Relaxed point defects in Ca2Mo3O8 (P63mc)

Each is one defect in a periodic cell, named by the atoms that it adds and removes. Nearby atoms may have rearranged, and its site needn't be the most stable one. Unless it was free, the lattice is the bulk crystal's, which may come from another functional.

Mo in place of one O atom (Ca12Mo19O47, charge +6), loosely relaxed in r2SCAN:
78
Lattice="8.7651 5.0605 0 0 10.121 0 0 0 11.0488" pbc="T T T"
Ca 3.361 2.015 0.184
Ca 0.082 6.448 0.235
Ca 5.623 6.75 0.205
Mo 0.097 2.003 0.558
O 7.38 5.818 1.463
O 8.692 13.419 1.46
O 1.168 0.696 1.599
O 4.153 5.714 1.57
O 4.271 10.785 1.635
O 7.071 10.792 1.59
O 5.576 8.366 1.687
O 2.754 8.267 1.791
O 5.667 13.351 1.752
O 1.435 5.532 1.924
O 2.86 3.295 1.972
Mo 1.056 3.675 2.419
Mo 1.153 9.215 2.741
Mo 6.907 9.264 2.737
Mo 7.403 14.19 2.714
Mo 2.863 6.481 2.812
Mo 5.689 11.473 2.819
Mo 4.232 4.3 2.913
Mo 4.37 9.324 2.855
Mo 8.316 6.398 3.066
O 8.576 9.565 3.743
O 1.103 2.323 3.835
O 5.785 4.887 3.792
O 1.418 7.58 3.833
O 7.179 12.569 3.797
O 4.048 7.533 3.9
O 2.738 9.936 3.855
O 4.544 12.672 3.975
O 7.105 7.365 4.08
O 2.914 4.978 4.161
O 8.616 14.879 4.229
O 5.729 10.008 4.253
Ca 8.729 11.452 4.971
Ca 2.908 11.796 5.129
Ca 5.335 6.52 5.38
Ca 2.67 8.52 5.631
Ca 6.138 13.543 5.619
Ca 8.585 8.251 5.707
O 4.564 4.553 6.97
O 3.198 6.86 6.962
O 5.937 11.899 7.017
O 7.486 4.509 7.144
O 0.161 6.993 7.135
O 4.479 9.529 7.095
O 1.524 9.647 7.126
O 1.616 4.35 7.197
O 7.395 9.424 7.261
O 2.976 1.936 7.384
O 6.084 7.007 7.444
O 0.13 1.848 7.513
Mo 3.276 3.879 8.152
Mo 1.855 6.096 8.196
Mo 4.386 6.084 8.321
Mo 0.157 8.771 8.31
Mo 5.78 8.94 8.295
Mo 4.661 11.143 8.3
Mo 7.207 11.14 8.257
Mo 7.593 5.82 8.495
Mo 1.432 10.909 8.517
Ca 0.149 3.56 8.931
O 0.183 5.569 9.266
O 1.56 7.704 9.285
O 7.6 12.724 9.338
O 4.41 2.795 9.363
O 5.94 5.358 9.459
O 4.643 7.786 9.455
O 3.091 10.538 9.497
O 3.084 5.265 9.646
O 5.915 10.413 9.717
O 0.136 10.036 9.894
O 1.412 2.326 10.236
O 7.557 7.444 10.234
Ca 2.959 8.706 10.667
Ca 6.194 13.66 10.652

Mo in place of one O atom (Ca12Mo19O47, charge -2), loosely relaxed in r2SCAN:
78
Lattice="8.7651 5.0605 0 0 10.121 0 0 0 11.0488" pbc="T T T"
Ca 2.79 1.611 0.171
Ca 5.972 6.673 0.169
Ca -0.001 6.899 0.17
O 2.84 3.438 1.527
O 4.368 5.803 1.527
O 1.558 5.945 1.524
O 5.925 8.5 1.526
O 4.397 10.864 1.525
O 7.208 11.007 1.527
O 1.417 0.822 1.849
O 5.754 3.324 1.753
O 0 3.48 1.752
O 3.012 8.384 1.754
O 8.763 13.544 1.849
O 7.339 5.885 1.853
Mo 4.151 4.275 2.746
Mo 1.625 4.392 2.745
Mo 2.99 6.522 2.746
Mo 4.614 9.335 2.746
Mo 7.14 9.452 2.746
Mo 5.775 11.582 2.746
Mo 7.442 4.3 3.006
Mo 8.764 6.59 3.006
Mo 1.321 9.36 3.006
O 4.395 2.539 3.845
O 0 5.048 3.846
O 1.362 2.775 3.911
O 5.682 4.85 3.914
O 1.721 7.559 3.909
O 4.372 7.599 3.851
O 7.407 7.838 3.913
O 3.081 9.914 3.909
O 7.043 12.618 3.912
O 2.92 5.063 4.187
O 5.842 10.124 4.187
Mo -0.001 0.001 5.119
Ca 2.818 1.627 5.063
Ca 5.954 6.685 5.062
Ca 0.002 6.87 5.062
Ca 0.002 3.505 5.651
Ca 3.039 8.367 5.65
Ca 5.731 13.428 5.652
O 0.003 1.493 6.776
O 1.301 9.37 6.779
O 7.474 14.433 6.773
O 4.309 4.227 7.161
O 1.512 4.272 7.16
O 2.947 6.673 7.16
O 4.459 9.292 7.161
O 7.256 9.334 7.161
O 5.819 11.736 7.16
O 0.001 6.735 7.3
O 5.836 6.751 7.301
O 2.932 11.811 7.301
Mo 7.51 5.784 8.255
Mo 0.002 8.669 8.253
Mo 1.258 10.844 8.254
Mo 2.897 3.579 8.363
Mo 1.654 5.82 8.362
Mo 4.216 5.776 8.362
Mo 5.87 8.642 8.363
Mo 4.551 10.837 8.363
Mo 7.111 10.881 8.362
O 1.549 2.46 9.406
O 5.859 5.17 9.406
O 1.357 7.548 9.408
O 7.216 7.52 9.406
O 2.906 10.23 9.41
O 7.407 12.608 9.405
O 0.001 5.268 9.458
O 4.562 7.486 9.455
O 4.201 12.544 9.459
O 0 10.119 9.703
O 2.922 5.059 9.81
O 5.844 10.12 9.811
Ca -0.001 3.444 10.605
Ca 2.982 8.396 10.607
Ca 5.781 13.457 10.605

Mo in place of one O atom (Ca12Mo19O47, charge +3, atomic moments summing to 0.9 μB), loosely relaxed in r2SCAN:
78
Lattice="8.7651 5.0605 0 0 10.121 0 0 0 11.0488" pbc="T T T"
Ca 5.838 6.778 0.09
Ca 8.699 11.796 0.069
O 1.505 5.916 1.519
O 1.408 10.927 1.465
O 2.83 3.35 1.648
O 4.281 5.889 1.584
O 5.798 8.537 1.585
O 7.183 10.96 1.608
O 8.654 13.555 1.579
O 7.261 5.833 1.67
O 4.28 11.002 1.704
O 5.777 3.375 1.813
O 2.875 8.492 1.798
O 8.712 8.505 1.778
Mo 7.401 4.35 2.747
Mo 0.069 1.651 2.825
Mo 4.152 4.429 2.83
Mo 1.543 4.46 2.795
Mo 2.864 6.6 2.76
Mo 4.552 9.339 2.79
Mo 1.148 9.37 2.789
Mo 7.077 9.394 2.819
Mo 5.842 11.62 2.8
Mo 2.5 1.747 2.924
O 4.226 2.551 3.883
O 0.028 4.884 3.933
O 5.71 4.966 3.914
O 1.469 7.708 3.861
O 7.475 7.739 3.905
O 4.184 7.759 3.912
O 2.843 10.141 3.926
O 7.015 12.747 3.921
O 8.603 5.135 4.189
O 2.836 5.182 4.222
O 5.819 10.11 4.259
Ca 5.845 6.867 5.11
Ca 8.633 11.802 5.117
Ca 4.126 11.11 5.548
Ca 0.157 3.291 5.742
Ca 5.833 3.555 5.74
Ca 2.766 8.32 5.717
O 5.82 11.724 7.046
O 1.534 4.288 7.135
O 4.312 4.279 7.14
O 8.743 6.657 7.135
O 1.384 9.31 7.129
O 4.434 9.331 7.059
O 7.257 9.295 7.076
O 7.375 14.375 7.135
O 2.928 6.676 7.158
O 5.839 6.733 7.301
O 0.016 6.754 7.295
O 2.931 11.804 7.284
Mo 2.921 3.597 8.307
Mo 1.646 5.803 8.348
Mo 7.486 5.792 8.341
Mo 5.847 8.633 8.29
Mo 1.27 10.853 8.304
Mo 7.133 10.854 8.279
Mo 8.764 13.707 8.336
Mo 4.197 5.803 8.352
Mo 4.569 10.856 8.364
O 1.599 2.452 9.38
O 5.841 5.226 9.433
O 1.304 7.512 9.429
O 4.508 7.549 9.398
O 7.173 7.537 9.396
O 2.95 10.238 9.394
O 8.737 10.257 9.386
O 4.311 12.58 9.388
O 7.394 12.566 9.366
O 5.889 10.1 9.745
O 0.007 0.006 9.78
O 2.916 5.041 9.79
Ca 0.019 3.365 10.563
Ca 5.872 3.406 10.599
Ca 2.891 8.408 10.597
Ca 2.958 11.816 10.994

Mo in place of one O atom (Ca12Mo19O47, charge +1, atomic moments summing to 0.9 μB), loosely relaxed in r2SCAN:
78
Lattice="8.7651 5.0605 0 0 10.121 0 0 0 11.0488" pbc="T T T"
Ca 5.818 6.792 0.13
Ca 8.718 11.8 0.132
O 1.328 0.89 1.396
O 1.501 5.87 1.526
O 8.693 13.583 1.543
O 2.884 3.328 1.57
O 7.25 5.837 1.592
O 4.253 5.888 1.568
O 5.805 8.54 1.606
O 7.156 10.96 1.587
O 4.277 10.964 1.701
O 5.78 3.361 1.798
O 2.902 8.495 1.807
O 8.688 8.505 1.796
Mo 7.45 4.363 2.732
Mo 0.002 1.62 2.827
Mo 1.577 4.324 2.824
Mo 4.144 4.403 2.809
Mo 2.828 6.556 2.765
Mo 4.557 9.343 2.817
Mo 1.219 9.444 2.788
Mo 7.092 9.42 2.847
Mo 5.831 11.628 2.804
Mo 2.451 1.742 2.904
O 4.262 2.546 3.883
O 5.73 4.961 3.901
O 1.492 7.677 3.862
O 4.19 7.74 3.922
O 7.435 7.737 3.931
O 8.741 9.972 3.92
O 7.029 12.741 3.921
O 2.865 10.126 4.009
O 2.842 5.126 4.236
O 8.639 5.117 4.207
O 5.825 10.137 4.287
Ca 5.825 6.833 5.084
Ca 8.655 11.816 5.076
Ca 4.121 11.139 5.534
Ca 0.167 3.289 5.68
Ca 5.837 3.556 5.687
Ca 2.761 8.339 5.667
O 1.526 4.281 7.139
O 4.319 4.281 7.138
O 7.361 4.259 7.139
O 8.744 6.673 7.139
O 1.383 9.309 7.134
O 4.435 9.342 7.068
O 7.262 9.299 7.09
O 5.823 11.736 7.065
O 2.919 6.686 7.151
O 5.837 6.745 7.299
O 0.009 6.755 7.291
O 2.934 11.809 7.297
Mo 1.268 0.736 8.305
Mo 2.924 3.602 8.309
Mo 1.641 5.805 8.345
Mo 4.193 5.814 8.344
Mo 7.482 5.803 8.34
Mo 5.847 8.641 8.295
Mo 7.136 10.856 8.291
Mo 8.756 13.71 8.335
Mo 4.57 10.863 8.37
O 1.6 2.458 9.38
O 5.834 5.238 9.426
O 1.304 7.516 9.425
O 7.174 7.545 9.405
O 4.493 7.559 9.396
O 2.947 10.232 9.394
O 8.741 10.251 9.398
O 4.316 12.59 9.395
O 7.4 12.569 9.378
O 0.003 0.01 9.771
O 2.917 5.052 9.781
O 5.885 10.103 9.752
Ca 0.03 3.353 10.61
Ca 5.884 3.427 10.624
Ca 2.876 8.409 10.629
Ca 2.96 11.805 11.021

Mo in place of one O atom (Ca12Mo19O47, charge +5, atomic moments summing to 0.9 μB), loosely relaxed in r2SCAN:
78
Lattice="8.7651 5.0605 0 0 10.121 0 0 0 11.0488" pbc="T T T"
Ca 3.344 2.013 0.195
Ca 5.631 6.76 0.198
Ca 0.075 6.44 0.265
Mo 0.09 1.981 0.538
O 7.373 5.795 1.437
O 8.685 13.41 1.466
O 1.174 0.683 1.598
O 4.193 5.755 1.574
O 7.059 10.808 1.6
O 5.555 8.392 1.662
O 4.265 10.804 1.656
O 2.754 8.282 1.793
O 5.665 13.359 1.764
O 2.849 3.333 1.949
O 1.445 5.506 1.904
Mo 1.016 3.667 2.399
Mo 1.153 9.209 2.743
Mo 6.887 9.263 2.735
Mo 7.391 14.202 2.725
Mo 2.873 6.457 2.805
Mo 5.679 11.487 2.833
Mo 4.19 4.305 2.918
Mo 4.357 9.318 2.869
Mo 8.313 6.409 3.038
O 8.564 9.572 3.742
O 1.104 2.324 3.834
O 5.795 4.885 3.793
O 1.419 7.592 3.847
O 7.187 12.572 3.808
O 4.061 7.572 3.917
O 2.728 9.956 3.863
O 4.541 12.666 4.002
O 7.095 7.381 4.052
O 2.93 4.98 4.205
O 8.617 14.897 4.22
O 5.723 10.01 4.259
Ca 8.741 11.448 4.961
Ca 2.89 1.686 5.136
Ca 5.325 6.503 5.346
Ca 2.68 8.52 5.62
Ca 6.129 13.548 5.612
Ca 8.565 8.241 5.686
O 4.557 4.537 6.986
O 3.197 6.855 6.968
O 5.941 11.903 7.032
O 0.163 6.986 7.137
O 4.494 9.527 7.104
O 1.532 9.635 7.139
O 1.624 4.351 7.203
O 7.491 4.501 7.153
O 7.403 9.431 7.253
O 2.987 1.929 7.395
O 6.085 7.001 7.425
O 0.141 1.839 7.496
Mo 3.27 3.868 8.175
Mo 1.857 6.097 8.203
Mo 4.393 6.08 8.321
Mo 0.156 8.768 8.31
Mo 5.798 8.93 8.299
Mo 4.668 11.135 8.313
Mo 7.216 11.142 8.262
Mo 7.594 5.835 8.501
Mo 1.442 10.916 8.527
Ca 0.155 3.559 8.914
O 0.184 5.573 9.281
O 1.561 7.705 9.288
O 7.598 12.727 9.343
O 4.419 2.787 9.383
O 4.644 7.783 9.447
O 5.932 5.344 9.451
O 3.109 10.517 9.501
O 3.093 5.273 9.652
O 5.93 10.403 9.723
O 0.139 10.042 9.893
O 7.541 7.415 10.15
O 1.431 2.311 10.174
Ca 2.967 8.688 10.675
Ca 6.204 13.667 10.676

Mo in place of one O atom (Ca12Mo19O47, charge -1, atomic moments summing to 0.8 μB), loosely relaxed in r2SCAN:
78
Lattice="8.7651 5.0605 0 0 10.121 0 0 0 11.0488" pbc="T T T"
Ca 2.789 1.611 0.157
Ca 5.971 6.673 0.156
Ca -0.001 6.899 0.157
O 2.84 3.431 1.542
O 4.376 5.805 1.542
O 1.553 5.948 1.54
O 5.927 8.492 1.541
O 4.391 10.865 1.54
O 7.214 11.008 1.542
O 1.4 0.81 1.848
O 5.763 3.327 1.759
O 0.001 3.469 1.759
O 7.36 5.872 1.849
O 3.006 8.387 1.759
O -0.001 8.504 1.848
Mo 1.627 4.392 2.75
Mo 2.991 6.518 2.75
Mo 4.617 9.334 2.749
Mo 4.151 4.274 2.751
Mo 7.14 9.452 2.751
Mo 5.776 11.579 2.75
Mo -0.001 1.54 3
Mo 7.432 4.292 2.999
Mo 1.332 9.352 3.001
O 4.398 2.538 3.844
O 0.002 5.045 3.844
O 4.371 7.598 3.845
O 1.342 2.761 3.926
O 5.704 4.84 3.928
O 1.722 7.58 3.925
O 7.426 7.823 3.928
O 3.062 9.902 3.925
O 7.046 12.64 3.927
O 2.922 5.062 4.193
O 5.843 10.122 4.193
Ca 5.943 6.691 5.067
Ca 0.002 6.859 5.064
Ca 2.826 11.751 5.064
Mo 0 0 5.162
Ca 0.002 3.553 5.665
Ca 3.079 8.344 5.664
Ca 5.69 13.404 5.666
O 0 1.508 6.721
O 7.46 4.307 6.719
O 1.309 9.365 6.722
O 4.304 4.229 7.17
O 1.514 4.276 7.168
O 2.948 6.669 7.168
O 4.463 9.294 7.168
O 7.253 9.339 7.169
O 5.817 11.733 7.169
O 0.001 6.733 7.297
O 5.832 6.754 7.298
O 2.934 11.814 7.297
Mo 7.504 5.789 8.23
Mo 0.002 8.664 8.228
Mo 1.262 10.848 8.228
Mo 2.895 3.581 8.369
Mo 1.654 5.822 8.369
Mo 4.215 5.775 8.369
Mo 5.87 8.643 8.369
Mo 4.55 10.837 8.369
Mo 7.11 10.883 8.369
O 1.538 2.449 9.395
O 5.873 5.169 9.395
O 7.225 7.51 9.395
O 1.351 7.564 9.396
O 2.889 10.229 9.396
O 7.412 12.624 9.394
O 4.193 2.42 9.465
O 0.001 5.278 9.463
O 4.568 7.484 9.46
O 0 -0.001 9.663
O 2.921 5.061 9.819
O 5.843 10.121 9.819
Ca 5.778 3.337 10.599
Ca 2.983 8.398 10.601
Ca 8.764 8.508 10.599

Mo in place of one Ca atom (Ca11Mo19O48, charge +2, atomic moments summing to 1.9 μB), loosely relaxed in r2SCAN:
78
Lattice="8.7651 5.0605 0 0 10.121 0 0 0 11.0488" pbc="T T T"
Ca 2.911 1.691 0.18
Ca -0.001 6.734 0.18
Ca 5.854 6.752 0.18
O 0.001 3.372 1.37
O 2.981 3.474 1.555
O 7.364 5.801 1.554
O 1.579 5.901 1.554
O 4.354 5.886 1.626
O -0.001 8.466 1.627
O 5.784 8.536 1.554
O 1.402 10.86 1.555
O 4.41 10.947 1.628
O 7.185 10.963 1.555
O 2.922 8.432 1.792
O 5.844 13.494 1.792
Mo 0.002 1.437 2.722
Mo 1.676 4.339 2.721
Mo 7.092 9.399 2.721
Mo 4.212 4.325 2.804
Mo 2.931 6.543 2.803
Mo 1.281 9.369 2.804
Mo 4.554 9.385 2.803
Mo 5.834 11.604 2.804
Mo 7.485 14.431 2.803
O 1.322 2.609 3.77
O 0.002 4.895 3.769
O 7.447 7.67 3.769
O 4.502 2.602 3.896
O 5.848 4.922 3.895
O 1.583 7.654 3.895
O 4.267 7.66 3.894
O 2.918 9.98 3.896
O 7.185 12.715 3.894
O 0 0.044 4.226
O 2.882 5.037 4.226
O 5.884 10.096 4.225
Ca 2.873 1.714 5.058
Ca 0.001 6.684 5.058
Ca 5.897 6.776 5.058
Ca 0.002 3.372 5.606
Ca 2.923 8.431 5.633
Ca 5.846 13.494 5.633
O 4.344 4.257 7.128
O 2.941 6.688 7.126
O 1.406 9.289 7.127
O 4.426 9.319 7.124
O 5.828 11.749 7.125
O 7.365 14.349 7.126
O 0.001 1.623 7.162
O 1.515 4.246 7.163
O 7.253 9.307 7.164
O 2.887 1.705 7.322
O 0.002 6.709 7.322
O 5.877 6.763 7.322
Mo 2.964 3.619 8.318
Mo 7.498 5.74 8.318
Mo 1.698 5.817 8.318
Mo 4.234 5.814 8.328
Mo 0.003 8.608 8.329
Mo 5.8 8.68 8.316
Mo 1.266 10.802 8.318
Mo 4.534 10.876 8.329
Mo 7.069 10.877 8.316
O 4.211 2.476 9.428
O 5.885 5.235 9.428
O 1.329 7.465 9.429
O 4.556 7.538 9.427
O 2.882 10.295 9.427
O 7.436 12.526 9.427
O 1.448 2.536 9.518
O 0.001 5.043 9.518
O 7.32 7.596 9.516
O 2.972 5.088 9.759
O 0 10.062 9.761
O 5.795 10.147 9.758
Mo 8.764 8.433 10.469
Ca 2.922 8.432 10.629
Ca 5.844 13.493 10.629

Mo in place of one Ca atom (Ca11Mo19O48, charge +3, atomic moments summing to 0.9 μB), loosely relaxed in r2SCAN:
78
Lattice="8.7651 5.0605 0 0 10.121 0 0 0 11.0488" pbc="T T T"
Ca 0 6.747 0.206
Ca 5.841 6.745 0.207
Ca 2.935 11.799 0.205
O 8.678 8.467 1.24
O 2.966 3.478 1.556
O 7.364 5.798 1.558
O 1.58 5.899 1.559
O 4.347 5.885 1.629
O 5.771 8.542 1.557
O 1.391 10.87 1.554
O 4.408 10.948 1.634
O 7.174 10.969 1.556
O 8.762 13.531 1.628
O 5.838 3.372 1.794
O 2.918 8.438 1.794
Mo 1.68 4.347 2.737
Mo 8.759 6.487 2.736
Mo 7.076 9.407 2.721
Mo 4.207 4.326 2.803
Mo 2.928 6.547 2.805
Mo 1.275 9.374 2.804
Mo 4.552 9.39 2.81
Mo 5.83 11.602 2.81
Mo 7.482 14.43 2.806
O 1.315 2.612 3.763
O 7.445 7.672 3.76
O 8.763 9.956 3.761
O 4.499 2.604 3.891
O 5.843 4.922 3.891
O 1.58 7.659 3.891
O 4.266 7.661 3.89
O 2.914 9.981 3.891
O 7.184 12.715 3.89
O 2.874 5.039 4.231
O 8.758 5.11 4.234
O 5.886 10.094 4.234
Ca 2.871 1.715 5.047
Ca 0 6.685 5.055
Ca 5.897 6.776 5.056
Ca -0.001 3.372 5.6
Ca 2.929 8.43 5.614
Ca 5.85 13.49 5.614
O 4.361 4.272 7.108
O 2.95 6.694 7.119
O 1.402 9.269 7.108
O 4.424 9.319 7.119
O 5.827 11.751 7.118
O 7.365 14.341 7.12
O 0.005 1.632 7.191
O 1.512 4.239 7.191
O 7.265 9.299 7.185
O 2.89 1.705 7.316
O 0.007 6.689 7.332
O 5.897 6.77 7.334
Mo 3.01 3.635 8.289
Mo 7.506 5.706 8.31
Mo 1.734 5.829 8.307
Mo 4.257 5.826 8.333
Mo 0.005 8.582 8.333
Mo 5.792 8.695 8.314
Mo 1.277 10.759 8.289
Mo 4.532 10.878 8.325
Mo 7.052 10.878 8.311
O 4.198 2.482 9.422
O 5.905 5.24 9.431
O 1.335 7.446 9.431
O 4.572 7.542 9.43
O 2.871 10.305 9.421
O 7.442 12.51 9.429
O 1.43 2.546 9.561
O 7.335 7.628 9.585
O 8.746 10.076 9.581
O 2.998 5.087 9.75
O 0.016 10.041 9.751
O 5.776 10.16 9.758
Mo 0.038 3.355 10.421
Ca 2.926 8.435 10.632
Ca 5.846 13.488 10.632

Mo in place of one Ca atom (Ca11Mo19O48, charge +1, atomic moments summing to 2.7 μB), loosely relaxed in r2SCAN:
78
Lattice="8.7651 5.0605 0 0 10.121 0 0 0 11.0488" pbc="T T T"
Ca 2.878 1.71 0.152
Ca 0 6.695 0.153
Ca 5.888 6.771 0.153
O 0.005 3.37 1.503
O 2.973 3.468 1.57
O 7.366 5.811 1.569
O 1.571 5.895 1.569
O 4.361 5.891 1.616
O 0 8.457 1.616
O 5.794 8.531 1.567
O 1.403 10.87 1.57
O 4.404 10.95 1.617
O 7.194 10.957 1.567
O 5.844 3.373 1.786
O 2.921 8.432 1.786
Mo 0.003 1.439 2.745
Mo 1.675 4.336 2.745
Mo 7.093 9.398 2.744
Mo 4.213 4.333 2.802
Mo 2.939 6.54 2.802
Mo 1.275 9.364 2.803
Mo 4.554 9.392 2.801
Mo 5.829 11.6 2.801
Mo 7.492 14.426 2.802
O 1.328 2.605 3.797
O 0.001 4.901 3.794
O 7.442 7.667 3.794
O 4.501 2.606 3.895
O 5.853 4.921 3.895
O 1.586 7.65 3.895
O 4.269 7.665 3.894
O 2.914 9.978 3.895
O 7.182 12.711 3.894
O 0 0.025 4.233
O 2.899 5.046 4.233
O 5.868 10.105 4.231
Ca 2.883 1.707 5.071
Ca 5.889 6.773 5.071
Ca 8.764 11.754 5.071
Ca 0 3.372 5.633
Ca 2.923 8.43 5.648
Ca 5.847 13.494 5.648
O 0.002 1.605 7.11
O 1.53 4.255 7.113
O 4.34 4.257 7.128
O 2.936 6.686 7.128
O 1.404 9.292 7.127
O 4.427 9.322 7.12
O 7.229 9.32 7.102
O 5.827 11.746 7.121
O 7.365 14.354 7.127
O 2.9 1.698 7.321
O 0.003 6.723 7.32
O 5.865 6.755 7.32
Mo 2.943 3.615 8.322
Mo 1.681 5.8 8.32
Mo 4.218 5.806 8.329
Mo 7.505 5.764 8.319
Mo 0.001 8.624 8.329
Mo 5.824 8.674 8.317
Mo 1.26 10.824 8.322
Mo 4.551 10.866 8.329
Mo 7.086 10.861 8.317
O 1.425 2.549 9.442
O 4.212 2.472 9.428
O 5.88 5.235 9.429
O 1.327 7.469 9.429
O 4.552 7.531 9.428
O 7.341 7.613 9.436
O 8.762 10.077 9.437
O 2.886 10.295 9.428
O 7.439 12.533 9.428
O 2.948 5.076 9.767
O 5.819 10.134 9.764
O 8.764 15.149 9.767
Mo 8.764 8.434 10.54
Ca 2.922 8.434 10.612
Ca 5.842 13.492 10.612
